Relaxed surfaces of YSi3 (I4/mmm)

Miller indices refer to the conventional cell with roughly a = 7.2 Å, c = 10.9 Å. A slab's termination, or an adsorbate's site, needn't be the most stable one. Unless it was free, the lattice is the bulk crystal's, which may come from another functional.

A (101) slab (24 Si and 8 Y atoms), relaxed in RPBE:
32
Lattice="7.2731 0 0 -3.6366 6.5646 0 0 0 26.5041" pbc="T T F"
Si 2.26 0.154 7.722
Si 5.013 0.154 7.722
Si 0 1.319 8.127
Y 0 4.235 8.796
Si 2.279 2.294 8.944
Si 4.994 2.294 8.944
Y 3.637 4.996 9.183
Si 2.385 0.06 10.173
Si 4.888 0.06 10.173
Y 0 1.51 11.24
Si -1.357 4.258 11.426
Si 1.357 4.258 11.426
Y 3.637 2.224 11.816
Si 3.637 5.229 12.182
Si -1.325 6.246 12.836
Si 1.325 6.246 12.836
Si -1.325 2.854 13.668
Si 1.325 2.854 13.668
Si 3.637 3.871 14.322
Y 0 0.312 14.689
Si -1.357 4.842 15.078
Si 1.357 4.842 15.078
Y 3.637 1.026 15.264
Si -1.251 2.475 16.331
Si 1.251 2.475 16.331
Y 3.637 4.104 17.321
Si 1.357 0.241 17.561
Si 5.916 0.241 17.561
Y 0 4.865 17.708
Si 3.637 1.216 18.378
Si 1.377 2.381 18.782
Si 5.896 2.381 18.782

A (101) slab with N added as an adsorbate (1 N, 24 Si and 8 Y atoms), relaxed in RPBE with the first 23 atoms held:
33
Lattice="7.2731 0 0 -3.6366 6.5646 0 0 0 26.5041" pbc="T T F"
Si 2.26 0.154 6.472
Si 5.013 0.154 6.472
Si 0 1.319 6.877
Y 0 4.235 7.546
Si 2.279 2.294 7.694
Si 4.994 2.294 7.694
Y 3.637 4.996 7.933
Si 2.385 0.06 8.923
Si 4.888 0.06 8.923
Y 0 1.51 9.99
Si -1.357 4.258 10.176
Si 1.357 4.258 10.176
Y 3.637 2.224 10.566
Si 3.637 5.229 10.932
Si -1.325 6.246 11.586
Si 1.325 6.246 11.586
Si -1.325 2.854 12.418
Si 1.325 2.854 12.418
Si 3.637 3.871 13.072
Y 0 0.312 13.439
Si -1.357 4.842 13.828
Si 1.357 4.842 13.828
Y 3.637 1.026 14.014
Si -1.257 2.492 15.015
Si 1.257 2.492 15.015
Y 3.637 4.096 16.047
Si 1.302 0.263 16.281
Si 5.971 0.263 16.281
Y 0 4.87 16.573
Si 3.637 1.249 17.249
Si 1.466 2.422 17.474
Si 5.807 2.422 17.474
N 0 3.062 18.178

A (101) slab with N added as an adsorbate (1 N, 24 Si and 8 Y atoms), relaxed in RPBE with the first 23 atoms held:
33
Lattice="7.2731 0 0 -3.6366 6.5646 0 0 0 26.5041" pbc="T T F"
Si 2.26 0.154 6.472
Si 5.013 0.154 6.472
Si 0 1.319 6.877
Y 0 4.235 7.546
Si 2.279 2.294 7.694
Si 4.994 2.294 7.694
Y 3.637 4.996 7.933
Si 2.385 0.06 8.923
Si 4.888 0.06 8.923
Y 0 1.51 9.99
Si -1.357 4.258 10.176
Si 1.357 4.258 10.176
Y 3.637 2.224 10.566
Si 3.637 5.229 10.932
Si -1.325 6.246 11.586
Si 1.325 6.246 11.586
Si -1.325 2.854 12.418
Si 1.325 2.854 12.418
Si 3.637 3.871 13.072
Y 0 0.312 13.439
Si -1.357 4.842 13.828
Si 1.357 4.842 13.828
Y 3.637 1.026 14.014
Si -1.252 2.566 15.034
Si 1.252 2.566 15.034
N 3.637 6.208 15.985
Y 3.637 3.967 16.073
Si 1.54 0.446 16.238
Si 5.733 0.446 16.238
Y 0 4.921 16.458
Si -1.329 2.475 17.539
Si 1.329 2.475 17.539
Si 3.637 1.14 17.557

A (100) slab (24 Si and 8 Y atoms), relaxed in RPBE:
32
Lattice="7.2731 0 0 0 10.9306 0 0 0 21.6427" pbc="T T F"
Si 1.285 4.265 7.912
Si 5.989 4.265 7.912
Si 3.637 5.465 7.886
Si 1.285 6.666 7.912
Si 5.989 6.666 7.912
Si 2.43 0 8.774
Si 4.843 0 8.774
Y 3.637 2.797 8.992
Y 3.637 8.133 8.992
Y 0 1.927 9.06
Y 0 9.004 9.06
Si 3.637 5.465 10.337
Si 1.345 4.247 10.502
Si 5.929 4.247 10.502
Si 1.345 6.683 10.502
Si 5.929 6.683 10.502
Si 2.292 1.218 11.141
Si 4.981 1.218 11.141
Si 2.292 9.713 11.141
Si 4.981 9.713 11.141
Si 0 0 11.306
Y 3.637 3.538 12.583
Y 3.637 7.392 12.583
Y 0 2.668 12.651
Y 0 8.263 12.651
Si 1.207 5.465 12.869
Si 6.066 5.465 12.869
Si 2.352 1.2 13.73
Si 4.921 1.2 13.73
Si 2.352 9.73 13.73
Si 4.921 9.73 13.73
Si 0 0 13.757

A (100) slab with N added as an adsorbate (1 N, 24 Si and 8 Y atoms), relaxed in RPBE with the first 16 atoms held:
33
Lattice="7.2731 0 0 0 10.9306 0 0 0 21.6427" pbc="T T F"
Si 3.637 5.465 6.636
Si 1.285 4.265 6.662
Si 5.989 4.265 6.662
Si 1.285 6.666 6.662
Si 5.989 6.666 6.662
Si 2.43 0 7.524
Si 4.843 0 7.524
Y 3.637 2.797 7.742
Y 3.637 8.133 7.742
Y 0 1.927 7.81
Y 0 9.004 7.81
Si 3.637 5.465 9.087
Si 1.345 4.247 9.252
Si 5.929 4.247 9.252
Si 1.345 6.683 9.252
Si 5.929 6.683 9.252
Si 2.313 1.218 9.914
Si 4.926 1.212 9.915
Si 2.313 9.712 9.914
Si 4.926 9.719 9.915
Si 7.239 0 10.052
Y 7.195 2.641 11.368
Y 7.195 8.29 11.368
Y 3.595 3.654 11.538
Si 1.129 5.465 11.516
Y 3.595 7.277 11.538
Si 6.06 5.465 11.716
N 2.605 5.465 12.377
Si 7.216 0 12.511
Si 2.306 1.2 12.496
Si 4.871 1.196 12.529
Si 2.306 9.731 12.496
Si 4.871 9.735 12.529

A (100) slab with N added as an adsorbate (1 N, 24 Si and 8 Y atoms), relaxed in RPBE with the first 16 atoms held:
33
Lattice="7.2731 0 0 0 10.9306 0 0 0 21.6427" pbc="T T F"
Si 3.637 5.465 6.636
Si 1.285 4.265 6.662
Si 5.989 4.265 6.662
Si 1.285 6.666 6.662
Si 5.989 6.666 6.662
Si 2.43 0 7.524
Si 4.843 0 7.524
Y 3.637 2.797 7.742
Y 3.637 8.133 7.742
Y 0 1.927 7.81
Y 0 9.004 7.81
Si 3.637 5.465 9.087
Si 1.345 4.247 9.252
Si 5.929 4.247 9.252
Si 1.345 6.683 9.252
Si 5.929 6.683 9.252
Si 2.257 1.214 9.885
Si 5.016 1.214 9.885
Si 2.277 9.72 9.889
Si 4.996 9.72 9.889
Si 0 0.022 10.021
Y 3.637 3.447 11.244
Y 3.637 7.47 11.297
Y 0 8.256 11.434
Y 0 2.792 11.541
Si 1.524 5.461 11.522
Si 5.749 5.461 11.522
N 0 5.21 12.305
Si 0 0.017 12.477
Si 2.348 1.201 12.493
Si 4.926 1.201 12.493
Si 2.345 9.74 12.508
Si 4.928 9.74 12.508

A (100) slab (36 Si and 12 Y atoms), relaxed in r2SCAN:
48
Lattice="7.2126 0 0 0 10.865 0 0 0 25.2102" pbc="T T F"
Si 1.32 4.249 7.768
Si 5.892 4.249 7.768
Si 1.32 6.616 7.768
Si 5.892 6.616 7.768
Si 3.606 5.433 7.878
Si 2.371 0 8.874
Si 4.842 0 8.874
Y 3.606 2.774 8.945
Y 3.606 8.091 8.945
Y 0 1.947 8.991
Y 0 8.918 8.991
Si 3.606 5.433 10.299
Si 1.355 4.235 10.362
Si 5.857 4.235 10.362
Si 1.355 6.63 10.362
Si 5.857 6.63 10.362
Si 2.27 1.184 11.184
Si 4.942 1.184 11.184
Si 2.27 9.681 11.184
Si 4.942 9.681 11.184
Si 0 0 11.332
Y 0 2.715 12.605
Y 3.606 3.541 12.605
Si 1.241 5.433 12.605
Si 5.972 5.433 12.605
Y 3.606 7.324 12.605
Y 0 8.15 12.605
Si 0 0 13.879
Si 2.27 1.184 14.026
Si 4.942 1.184 14.026
Si 2.27 9.681 14.026
Si 4.942 9.681 14.026
Si 1.355 4.235 14.848
Si 5.857 4.235 14.848
Si 1.355 6.63 14.848
Si 5.857 6.63 14.848
Si 3.606 5.433 14.911
Y 0 1.947 16.219
Y 0 8.918 16.219
Si 2.371 0 16.337
Si 4.842 0 16.337
Y 3.606 2.774 16.265
Y 3.606 8.091 16.265
Si 3.606 5.433 17.332
Si 1.32 4.249 17.443
Si 5.892 4.249 17.443
Si 1.32 6.616 17.443
Si 5.892 6.616 17.443

A (001) slab (24 Si and 8 Y atoms), relaxed in r2SCAN:
32
Lattice="7.2126 0 0 0 7.2126 0 0 0 26.165" pbc="T T F"
Y 0 3.606 7.942
Y 0 0 8.697
Si 2.351 2.267 9.059
Si 4.862 2.267 9.059
Si 2.351 4.946 9.059
Si 4.862 4.946 9.059
Si 2.386 0 10.332
Si 4.827 0 10.332
Si 0 2.353 10.478
Si 0 4.86 10.478
Si 2.216 2.219 11.506
Si 4.997 2.219 11.506
Si 2.216 4.993 11.506
Si 4.997 4.993 11.506
Y 0 0 12.308
Y 3.606 0 13.015
Y 0 3.606 13.15
Y 3.606 3.606 13.857
Si 1.391 1.387 14.659
Si 5.822 1.387 14.659
Si 1.391 5.825 14.659
Si 5.822 5.825 14.659
Si 3.606 1.254 15.687
Si 3.606 5.959 15.687
Si 1.221 3.606 15.833
Si 5.992 3.606 15.833
Si 1.255 1.34 17.106
Si 5.957 1.34 17.106
Si 1.255 5.873 17.106
Si 5.957 5.873 17.106
Y 3.606 3.606 17.468
Y 3.606 0 18.223

A (301) slab (60 Si and 20 Y atoms), relaxed in r2SCAN:
80
Lattice="7.2126 0 0 -3.6063 16.6917 0 0 0 25.8633" pbc="T T F"
Y 3.606 7.951 7.793
Si 3.606 5.107 7.881
Si -1.289 14.944 7.961
Si 1.289 14.944 7.961
Si 2.384 10.646 8.137
Si 4.829 10.646 8.137
Si 1.448 3.972 8.159
Si 5.765 3.972 8.159
Y 0 8.825 8.169
Si 3.606 16.146 8.218
Si 2.286 0.559 8.418
Si 4.926 0.559 8.418
Si -1.347 6.321 8.62
Si 1.347 6.321 8.62
Y 0 12.466 8.717
Y 3.606 13.326 8.83
Y 0 1.92 9.779
Y 3.606 2.714 9.97
Si 2.259 9.023 10.201
Si 4.953 9.023 10.201
Si 1.237 4.596 10.5
Si 5.976 4.596 10.5
Si -1.355 14.425 10.501
Si 1.355 14.425 10.501
Si 0 10.177 10.635
Si 3.606 15.648 10.609
Si -2.245 11.342 10.683
Si 2.245 11.342 10.683
Y 3.606 6.348 10.91
Si 2.26 0.091 10.962
Si 4.952 0.091 10.962
Y 0 7.193 11.316
Si 1.345 2.83 12.394
Si 5.868 2.83 12.394
Y 0 12.506 12.415
Y 3.606 13.306 12.579
Si 3.606 3.971 12.8
Si 2.306 8.458 12.754
Si 4.907 8.458 12.754
Si -1.252 15.133 12.932
Si 1.252 15.133 12.932
Si 1.301 5.117 13.109
Si 5.912 5.117 13.109
Si 0 9.604 13.064
Y 0 0.269 13.284
Y 3.606 1.069 13.448
Si -2.261 10.745 13.469
Si 2.261 10.745 13.469
Y 3.606 6.382 14.547
Si -1.346 13.484 14.902
Si 1.346 13.484 14.902
Y 0 7.227 14.953
Si 1.361 2.233 15.18
Si 5.851 2.233 15.18
Si 3.606 3.398 15.229
Si 3.606 14.619 15.254
Si 2.37 8.979 15.364
Si 4.843 8.979 15.364
Si -1.355 15.842 15.362
Si 1.355 15.842 15.362
Si 1.347 4.552 15.662
Si 5.866 4.552 15.662
Y 0 10.861 15.893
Y 3.606 11.656 16.085
Y 0 0.25 17.033
Y 3.606 1.109 17.147
Si 2.26 7.254 17.243
Si 4.953 7.254 17.243
Si -1.32 13.016 17.445
Si 1.32 13.016 17.445
Si 3.606 14.121 17.646
Si 1.222 2.929 17.726
Si 5.99 2.929 17.726
Y 3.606 4.751 17.694
Si 2.158 9.604 17.705
Si 5.054 9.604 17.705
Si -1.289 15.323 17.902
Si 1.289 15.323 17.902
Si 0 8.468 17.982
Y 0 5.624 18.07
